Relaxed structures: Pbcn AlTaO4(010) on P42/mnm GeO2(100)

3 cells of AlTaO4(010) on 5 of GeO2(100), with [100] along [010]; the film is strained by +0.9% and −1.4% in the plane and +0.4% along its normal. The learned potential PET-MAD placed the film on the substrate, for up to three pairs of terminations. DFT then relaxed up to 6 Å on each side of the interface, with the rest of the substrate held and the rest of the film rigid, and the same atoms of each slab alone.

The strained slab of Pbcn AlTaO4(010) alone (24 Al, 96 O and 24 Ta atoms), relaxed in r2SCAN+rVV10:
144
Lattice="0 4.3996 0 -14.3764 0 0 0 0 34.56" pbc="T T F"
O -10.706 0.259 6.56
O -5.915 0.258 6.56
O -1.122 0.259 6.56
O -12.842 2.342 6.561
O -8.05 2.342 6.561
O -3.258 2.342 6.561
Al -14.17 3.5 6.922
Al -9.378 3.5 6.922
Al -4.586 3.5 6.922
Ta -11.774 1.3 7.742
Ta -6.982 1.3 7.742
Ta -2.19 1.3 7.742
O -13.276 0.06 8.111
O -8.483 0.06 8.111
O -3.691 0.059 8.111
O -10.274 2.542 8.111
O -5.483 2.543 8.111
O -0.69 2.542 8.111
O -10.936 0.317 9.484
O -6.144 0.316 9.484
O -1.351 0.317 9.484
O -12.616 2.286 9.485
O -7.823 2.286 9.485
O -3.03 2.287 9.485
Ta -14.171 3.5 9.778
Ta -9.379 3.5 9.778
Ta -4.587 3.5 9.778
Al -11.776 1.301 10.854
Al -6.983 1.301 10.854
Al -2.192 1.301 10.854
O -13.332 0.274 10.997
O -8.54 0.274 10.998
O -3.747 0.273 10.998
O -10.22 2.329 10.998
O -5.428 2.33 10.998
O -0.636 2.329 10.997
O -10.944 0.277 12.274
O -6.152 0.277 12.274
O -1.36 0.277 12.274
O -12.61 2.326 12.275
O -7.818 2.326 12.275
O -3.026 2.326 12.275
Al -14.172 1.301 12.356
Al -9.38 1.301 12.356
Al -4.588 1.301 12.356
Ta -11.775 3.499 13.535
Ta -6.983 3.499 13.535
Ta -2.191 3.499 13.535
O -13.365 0.296 13.739
O -8.573 0.296 13.739
O -3.781 0.296 13.739
O -10.187 2.305 13.739
O -5.395 2.305 13.739
O -0.603 2.305 13.739
O -10.971 0.099 15.166
O -6.179 0.099 15.166
O -1.387 0.099 15.166
O -12.582 2.502 15.166
O -7.789 2.502 15.166
O -2.997 2.502 15.166
Ta -14.172 1.299 15.368
Ta -9.38 1.299 15.368
Ta -4.588 1.299 15.368
Al -11.775 3.5 16.55
Al -6.982 3.5 16.55
Al -2.19 3.5 16.55
O -13.353 0.133 16.637
O -8.56 0.133 16.637
O -3.768 0.133 16.637
O -10.198 2.466 16.637
O -5.406 2.466 16.637
O -0.614 2.466 16.637
O -10.957 0.134 17.923
O -6.165 0.134 17.923
O -1.373 0.134 17.923
O -12.595 2.467 17.922
O -7.803 2.467 17.922
O -3.011 2.467 17.922
Al -14.172 3.499 18.01
Al -9.379 3.499 18.01
Al -4.587 3.499 18.01
Ta -11.777 1.3 19.192
Ta -6.984 1.3 19.192
Ta -2.192 1.3 19.192
O -13.366 0.097 19.394
O -8.574 0.097 19.394
O -3.782 0.097 19.394
O -10.187 2.503 19.394
O -5.395 2.503 19.394
O -0.603 2.503 19.394
O -10.968 0.298 20.821
O -6.176 0.298 20.821
O -1.384 0.298 20.821
O -12.584 2.303 20.822
O -7.792 2.303 20.822
O -3 2.303 20.822
Ta -14.172 3.501 21.025
Ta -9.38 3.501 21.025
Ta -4.588 3.501 21.025
Al -11.775 1.299 22.205
Al -6.983 1.299 22.205
Al -2.191 1.299 22.205
O -13.34 0.276 22.287
O -8.548 0.276 22.287
O -3.756 0.276 22.287
O -10.213 2.326 22.285
O -5.421 2.326 22.285
O -0.629 2.326 22.285
O -10.937 0.273 23.571
O -6.145 0.273 23.571
O -1.353 0.273 23.571
O -12.615 2.33 23.57
O -7.823 2.33 23.57
O -3.031 2.33 23.57
Al -14.172 1.301 23.704
Al -9.379 1.301 23.704
Al -4.587 1.301 23.704
Ta -11.775 3.499 24.785
Ta -6.982 3.499 24.785
Ta -2.19 3.499 24.785
O -13.33 0.317 25.081
O -8.538 0.317 25.081
O -3.746 0.317 25.081
O -10.223 2.288 25.078
O -5.431 2.288 25.078
O -0.638 2.288 25.078
O -10.877 0.061 26.461
O -6.085 0.061 26.461
O -1.293 0.061 26.461
O -12.672 2.54 26.462
O -7.88 2.54 26.462
O -3.087 2.54 26.462
Ta -14.168 1.298 26.818
Ta -9.376 1.298 26.818
Ta -4.584 1.298 26.818
Al -11.772 3.499 27.645
Al -6.98 3.499 27.645
Al -2.188 3.499 27.645
O -13.102 0.261 28.007
O -8.31 0.261 28.007
O -3.518 0.261 28.007
O -10.443 2.338 28.006
O -5.651 2.338 28.006
O -0.859 2.338 28.006
